Relaxed surfaces of Ba5Sc6O14 (Cmc21)

Miller indices refer to the conventional cell with roughly a = 13.1 Å, b = 12.3 Å, c = 11.8 Å. A slab's termination, or an adsorbate's site, needn't be the most stable one. Unless it was free, the lattice is the bulk crystal's, which may come from another functional.

A (001) slab (20 Ba, 56 O and 24 Sc atoms), relaxed in r2SCAN with the first 38 atoms held:
100
Lattice="8.8854 0 0 1.0543 17.7395 0 0 0 27.4644" pbc="T T F"
O 5.869 3.201 11.731
O 6.396 12.071 11.731
O 2.962 3.858 11.972
O 5.385 6.142 11.972
O 3.489 12.728 11.972
O 5.912 15.012 11.972
O 6.47 0.16 12.195
O 8.869 2.42 12.195
O 6.997 9.03 12.195
O 9.396 11.29 12.195
O 2.7 0.087 12.553
O 9.165 6.179 12.553
O 3.227 8.957 12.553
O 9.693 15.049 12.553
Ba 4.264 1.957 13.463
Ba 7.206 4.73 13.463
Ba 4.791 10.827 13.463
Ba 7.733 13.599 13.463
Ba 0.693 8.694 13.732
Ba 1.22 17.564 13.732
Ba 1.938 4.73 14.246
Ba 4.576 7.216 14.246
Ba 2.465 13.599 14.246
Ba 5.103 16.086 14.246
O 4.726 4.414 14.905
O 5.253 13.283 14.905
O 2.161 7.136 15.223
O 2.688 16.006 15.223
O 4.515 0.528 15.65
O 1.858 2.202 15.595
O 8.618 4.394 15.65
O 7.104 7.145 15.595
O 5.042 9.397 15.65
O 2.386 11.072 15.595
O 9.145 13.264 15.65
O 7.631 16.015 15.595
O 7.777 1.176 15.755
O 8.304 10.046 15.755
Ba 4.573 1.763 8.632
Ba 7.34 4.283 8.594
Ba 9.324 8.917 8.635
Ba 7.774 13.402 8.81
Ba 5.088 10.844 8.865
O 4.89 4.257 9.144
O 5.31 13.258 9.167
O 7.031 1.957 9.318
O 7.71 10.657 9.313
O 7.884 6.898 9.741
O 2.581 10.251 9.754
O 2.302 1.406 9.868
O 0.614 4.269 9.882
O 1.883 7.394 9.943
O 5.083 8.525 9.901
O 1.145 13.134 9.927
O 8.445 15.582 9.867
O 5.669 17.34 9.912
O 3.22 15.46 10.481
Sc 0.611 6.084 10.669
Sc 3.261 8.577 10.678
Sc 1.28 14.955 10.697
Sc 3.855 17.376 10.689
Sc 4.653 13.942 10.876
Sc 1.484 2.856 10.954
Sc 4.591 4.548 11.031
Sc 6.424 7.588 10.97
Sc 1.987 11.752 10.999
Sc 7.025 16.427 10.985
Sc 7.183 1.805 11.249
Sc 7.67 10.724 11.338
Sc 6.311 0.071 16.354
Sc 8.965 2.612 16.353
Sc 6.878 8.879 16.417
Sc 9.52 11.426 16.415
Sc 3.06 1.302 16.877
Sc 4.798 4.303 16.876
Sc 3.646 10.149 16.861
Sc 5.358 13.157 16.865
Sc 8.459 14.712 16.858
Sc 7.834 6.006 17.056
Sc 2.763 15.864 17.126
Sc 2.201 7.092 17.167
O 3.531 5.669 17.605
O 4.05 14.478 17.654
O 3.857 2.792 17.829
O 4.515 11.639 17.843
O 6.866 14.087 17.824
O 6.335 5.028 17.884
O 0.724 6.083 18.026
O 3.256 8.564 18.001
O 1.067 15.43 18.041
O 7.085 7.884 18.101
O 3.521 17.449 18.061
O 0.542 2.324 18.267
O 1.119 11.566 18.272
O 7.45 17.469 18.301
Ba 1.957 4.171 19.014
Ba 5.692 15.995 18.997
Ba 8.705 0.167 19.063
Ba 5.158 7.074 19.09
Ba 2.683 12.811 19.203

A (110) slab (20 Ba, 56 O and 24 Sc atoms), relaxed in r2SCAN with the first 58 atoms held:
100
Lattice="8.8854 0 0 0 11.6644 0 0 0 33.7704" pbc="T T F"
Ba 8.193 5.844 12.274
O 5.943 10.139 12.29
Sc 5.779 2.725 12.375
O 2.173 10.497 12.363
O 5.658 4.665 12.537
Sc 2.052 8.557 12.525
Ba 8.524 0.012 12.626
O 1.888 4.306 12.611
O 3.843 7.761 12.978
O 0.581 7.866 13.627
Sc 5.257 8.931 13.724
Ba 3.522 0.526 14.104
O 1.106 1.502 14.184
O 6.05 1.874 14.175
Sc 1.162 3.434 14.243
Ba 4.094 5.575 14.407
O 6.5 7.706 14.652
O 8.375 4.306 14.871
Sc 8.28 8.557 15.03
O 8.111 10.497 15.141
O 4.331 9.915 15.178
Sc 6.903 3.099 15.471
O 2.489 3.843 15.652
O 5.396 4.083 16.309
Ba 0.883 0.526 16.59
Ba 6.152 11.407 16.591
O 8.626 7.761 16.844
Sc 3.543 8.963 16.77
O 3.672 1.184 16.906
O 7.564 1.929 16.926
O 3.632 7.017 16.864
Sc 3.761 3.131 17.001
Ba 1.152 5.575 17.18
Ba 6.42 6.358 17.18
O 1.908 9.915 17.462
O 4.815 9.675 18.119
Sc 0.401 8.931 18.3
O 2.973 4.083 18.592
O 8.078 4.665 18.63
Sc 7.909 2.725 18.741
O 7.814 10.139 18.9
O 0.804 1.874 19.118
Ba 3.21 11.407 19.363
Sc 6.142 9.266 19.528
O 6.197 7.335 19.586
O 1.254 7.706 19.595
Ba 3.782 6.358 19.666
Sc 2.047 3.099 20.047
O 6.723 2.034 20.144
O 3.461 1.929 20.792
Ba 7.665 5.844 21.144
Sc 5.252 2.725 21.245
O 5.416 10.139 21.16
O 1.646 10.497 21.233
O 5.131 4.665 21.407
Sc 1.525 8.557 21.395
Ba 7.997 0.012 21.496
O 1.361 4.306 21.48
Sc 4.012 8.919 8.041
O 4.204 7.03 8.089
O 0.142 7.425 8.121
Ba 1.883 5.561 8.204
Ba 6.95 6.229 8.395
O 2.346 9.751 8.486
O 8.534 4.283 9.131
O 5.222 9.819 9.208
Sc 0.812 8.78 9.368
Sc 8.523 2.498 9.811
O 3.276 4.309 9.777
O 1.357 1.818 10.337
O 8.415 10.014 10.275
Ba 3.288 11.445 10.364
O 6.741 7.348 10.63
Sc 6.609 9.337 10.593
O 1.811 7.692 10.725
Ba 4.282 6.362 10.836
Sc 2.624 3.156 11.15
O 7.356 2.181 11.287
O 4.035 1.914 11.848
O 3.269 7.747 21.923
O 8.833 8.013 22.483
Sc 4.68 8.988 22.62
Ba 3.022 0.53 22.934
O 5.493 1.86 23.045
O 0.563 1.516 23.14
Sc 0.695 3.504 23.177
Ba 4.016 5.613 23.406
O 5.947 7.65 23.433
O 7.775 4.182 23.495
Sc 7.666 8.331 23.96
O 4.028 10.141 23.994
Sc 6.492 2.947 24.403
O 2.082 3.987 24.562
O 7.656 10.115 24.64
O 4.957 3.919 25.285
Ba 0.354 0.397 25.375
O 7.162 1.593 25.65
Ba 5.421 11.393 25.566
O 3.1 1.198 25.682
Sc 3.292 3.087 25.729

A (001) slab (10 Ba, 28 O and 12 Sc atoms), relaxed in r2SCAN with the first 19 atoms held:
50
Lattice="8.8854 0 0 -0.5271 8.8698 0 0 0 26.9504" pbc="T T F"
O 5.342 5.669 11.217
O 4.858 2.728 11.458
O 2.435 5.011 11.458
O 8.342 6.449 11.681
O 5.943 8.709 11.681
O 8.638 2.69 12.039
O 2.173 8.783 12.039
Ba 6.679 4.14 12.949
Ba 3.737 6.913 12.949
Ba 0.166 0.176 13.218
Ba 4.049 1.654 13.732
Ba 1.411 4.14 13.732
O 4.199 4.456 14.391
O 1.634 1.734 14.709
O 6.577 1.725 15.081
O 8.091 4.476 15.136
O 1.331 6.668 15.081
O 3.988 8.342 15.136
O 7.25 7.693 15.241
Ba 6.837 4.478 7.996
Ba 4.065 7.09 7.996
O 4.378 4.646 8.614
O 6.497 6.895 8.792
O 4.53 0.352 9.337
O 7.132 2.284 9.321
O 0.083 4.543 9.337
O 1.857 7.255 9.321
O 1.523 1.617 9.566
Sc 2.697 0.196 10.086
Sc 0.035 2.704 10.086
Sc 5.846 1.288 10.408
Sc 0.938 5.912 10.408
Sc 4.058 4.307 10.473
Sc 6.651 7.058 10.707
Sc 8.448 6.298 15.812
Sc 5.786 8.807 15.812
Sc 7.396 3.009 16.325
Sc 4.291 4.554 16.328
Sc 2.565 7.562 16.325
Sc 1.718 1.823 16.585
O 3.016 3.2 17.13
O 5.827 3.675 17.309
O 3.323 6.035 17.309
O 2.425 0.214 17.535
O 0.07 2.433 17.535
O 6.444 0.309 17.762
O -0.074 6.451 17.762
Ba 4.66 1.732 18.494
Ba 1.453 4.755 18.494
Ba 8.19 8.691 18.552

A (111) slab (20 Ba, 56 O and 24 Sc atoms), relaxed in r2SCAN with the first 46 atoms held:
100
Lattice="8.8854 0 0 0.5271 14.6537 0 0 0 30.3458" pbc="T T F"
O 1.106 4.063 12.132
O 6.05 4.364 12.35
Ba 4.309 9.978 12.374
O 1.888 7.247 12.577
O 5.658 7.577 12.735
Sc 0.928 12.854 12.844
O 2.435 14.144 12.773
O 6.725 10.804 12.902
Ba 6.152 1.205 12.982
O 1.781 11.094 13.134
Ba 8.193 8.674 13.24
O 5.342 13.555 13.151
Sc 1.162 5.565 13.348
Ba 0.883 1.829 13.456
Sc 6.669 12.377 14.025
O 3.672 2.162 14.106
Sc 6.903 4.555 14.122
O 8.342 13.452 14.053
O 8.375 5.879 14.376
O 7.564 2.743 14.573
O 2.489 5.038 14.717
Ba 4.094 7.169 14.775
O 3.843 9.775 14.96
Sc 2.052 10.682 15.082
Ba 3.737 14.181 15.189
Sc 3.761 3.654 15.36
O 5.396 4.831 15.385
O 0.581 9.466 15.54
O 5.943 12.084 15.852
O 2.173 12.324 16.127
O 0.804 1.372 16.284
O 6.5 8.717 16.26
Sc 5.257 10.255 16.262
Sc 7.909 2.278 16.499
Ba 1.152 5.491 16.981
Ba 8.524 13.104 17.05
Sc 8.28 9.166 17.075
O 6.723 0.879 17.198
O 2.973 3.449 17.203
Ba 6.42 6.114 17.456
O 8.078 3.889 17.585
O 3.632 6.83 17.603
O 3.461 0.402 17.65
Sc 2.047 1.785 17.765
O 8.626 7.434 18.038
O 4.331 10.158 18.016
O 3.977 1.49 7.771
Ba 4.006 4.169 8.2
O 1.5 14.582 8.896
Sc 2.422 1.211 8.956
Sc 5.356 1.111 9.121
O 2.052 3.077 9.317
O 1.206 6.834 9.276
Sc 8.417 7.696 9.363
O 7.069 14.18 9.414
O 5.814 2.96 9.457
Ba 1.882 10.98 9.806
O 8.409 9.526 9.925
O 7.253 6.37 10.148
Sc 8.887 14.491 10.128
Ba 8.388 3.769 10.172
O 3.226 8.976 10.316
Ba 6.822 11.624 10.316
O 3.83 0.805 10.51
O 4.024 5.766 10.463
Sc 2.592 7.205 10.648
O 4.111 12.095 10.705
O 9.097 12.7 11.013
O 8.196 1.323 11.425
Sc 5.75 6.149 11.403
Ba 3.575 3.4 11.576
Sc 4.023 13.764 11.628
O 8.095 10.675 18.305
Sc 5.243 0.794 18.509
Ba 3.515 12.627 18.478
Sc 3.601 8.439 18.764
O 1.149 13.349 19.197
Ba 3.655 4.719 19.378
O 5.927 13.709 19.448
O 1.431 1.839 19.694
O 4.882 2.314 19.73
O 1.911 8.679 19.727
O 1.192 5.436 19.853
Sc 0.527 7.295 19.865
Ba 7.978 3.43 20.062
O 6.211 5.402 20.137
Ba 6.114 10.639 20.073
O 4.992 8.158 20.179
Sc 0.565 0.166 20.448
Ba 0.845 11.023 20.415
O 7.651 0.764 20.938
O 3.661 11.708 21.033
Sc 6.269 7.066 21.053
O 7.949 7.949 21.09
Sc 6.895 13.891 21.187
O 7.677 12.155 21.436
Ba 3.526 1.722 21.628
O 2.404 14.42 21.93
Sc 3.724 13.069 22.304
O 5.256 14.255 22.373

A (112) slab (30 Ba, 84 O and 36 Sc atoms), relaxed in r2SCAN with the first 85 atoms held:
150
Lattice="8.8854 0 0 1.0543 21.2309 0 0 0 32.3317" pbc="T T F"
Ba 8.72 9.766 12.33
O 3.017 5.845 12.514
O 8.902 6.752 12.472
Sc 4.598 15.135 12.533
O 5.385 16.988 12.454
Ba 9.578 20.088 12.523
Sc 4.288 4.327 12.66
O 7.252 11.887 12.72
O 1.331 1.867 12.773
O 9.165 17.339 12.92
O 2.309 12.083 13.036
O 5.923 5.428 13.076
Sc 8.437 2.65 13.277
Ba 4.622 7.836 13.277
Sc 1.455 13.839 13.347
O 7.25 1.098 13.471
O 3.988 0.498 13.739
O 2.962 15.08 13.709
Ba 4.576 19.135 13.765
O 5.869 14.399 13.869
Sc 2.574 1.764 14.307
O 3.5 3.52 14.33
O 4.371 10.232 14.319
Sc 7.196 12.997 14.302
Ba 7.206 16.627 14.477
O 2.161 19.605 14.625
Sc 5.779 0.557 14.653
Sc 2.579 11.047 14.735
O 8.869 14.001 14.685
O 8.605 3.808 14.837
Ba 1.679 5.519 14.8
O 1.108 9.748 14.763
O 7.104 19.817 14.931
Ba 1.938 17.058 15.131
O 7.027 8.802 15.193
Ba 6.948 5.95 15.455
Sc 5.784 10.251 15.706
O 4.159 6.576 15.832
O 6.47 12.113 15.927
O 4.726 17.156 15.855
Ba 4.264 14.311 16
O 1.888 1.229 16.103
Sc 8.807 8.955 16.111
O 2.7 12.248 16.267
Sc 2.216 20.617 16.271
O 5.658 1.487 16.363
O 9.153 7.001 16.443
O 8.618 17.548 16.488
Sc 7.957 19.407 16.666
Ba 4.309 3.872 16.821
Ba 8.193 2.355 17.203
O 4.858 9.577 17.328
O 9.429 20.572 17.345
Sc 4.07 7.724 17.406
Ba 9.051 12.677 17.397
O 3.544 19.665 17.387
Sc 4.815 18.146 17.533
O 6.725 4.476 17.593
O 1.858 15.687 17.646
O 8.638 9.928 17.793
O 1.781 4.672 17.909
O 6.451 19.248 17.949
Sc 8.964 16.469 18.15
Ba 4.094 0.425 18.15
Sc 0.928 6.428 18.22
O 7.777 14.918 18.344
O 2.435 7.669 18.582
Ba 4.049 11.724 18.638
O 4.515 14.318 18.612
O 5.342 6.988 18.743
O 3.843 2.821 19.192
Sc 6.669 5.586 19.175
Sc 3.101 15.584 19.18
O 4.027 17.34 19.203
Ba 6.679 9.216 19.35
O 1.634 12.194 19.498
Sc 6.306 14.377 19.526
O 0.581 2.336 19.636
Sc 2.052 3.636 19.608
O 8.342 6.59 19.559
O 9.133 17.628 19.71
Ba 2.206 19.339 19.673
O 6.577 12.406 19.804
Ba 1.411 9.647 20.004
O 6.5 1.391 20.066
O 1.701 9.649 8.05
Sc 8.977 10.566 8.372
O 4.626 8.097 9.041
O 9.103 12.381 8.989
Ba 4.377 5.622 9.116
Sc 3.089 9.368 9.399
O 7.88 9.528 9.547
Ba 2.554 13.35 9.68
O 5.419 18.291 9.715
O 1.949 5.576 9.802
O 3.701 11.161 9.753
Sc 6.385 8.307 9.972
O 6.613 6.301 10.152
O 7.993 16.408 10.318
Ba 1.551 3.25 10.446
Ba 7.43 13.666 10.408
O 2.585 16.459 10.532
Sc 3.832 17.923 10.696
O 4.062 3.268 11.038
Sc 6.798 17.834 10.989
Ba 4.372 0.116 11.108
O 4.8 13.931 11.073
O 2.351 8.62 11.178
Sc 1.691 6.784 11.315
Sc 9.661 16.284 11.322
O 8.257 3.766 11.649
O 0.751 14.325 11.601
O 3.356 19.604 11.551
O 7.132 19.668 11.648
Sc 7.453 5.581 11.763
O 6.155 8.95 11.772
Ba 4.818 11.348 11.935
Ba 7.394 19.713 20.334
Sc 5.27 2.805 20.682
O 5.941 4.758 20.835
Ba 3.808 6.687 20.79
Sc 8.278 1.47 20.91
O 4.785 20.226 20.886
O 1.935 5.021 21.003
O 4.104 9.378 21.13
O 2.529 14.965 21.051
Sc 1.638 13.154 21.169
O 5.984 15.348 21.225
O 8.192 10.188 21.255
O 9.552 20.768 21.353
Sc 7.467 11.951 21.53
Ba 4.61 17.73 21.719
Ba 8.536 5.02 21.909
O 8.749 13.447 21.915
Ba 9.003 16.359 21.871
O 4.58 1.97 22.33
O 2.982 12.125 22.297
O 7.877 2.7 22.403
O 2.116 18.262 22.422
Sc 3.597 0.195 22.465
Sc 4.283 10.737 22.452
Ba 4.628 14.145 22.736
O 7.154 18.085 22.683
O 5.818 11.854 22.764
Sc 1.498 20.035 23.032
O 1.871 0.063 23.294
O 5.964 20.672 23.818
Ba 6.502 1.48 24.002
Sc 7.205 19.275 24.142
O 8.808 20.28 24.341
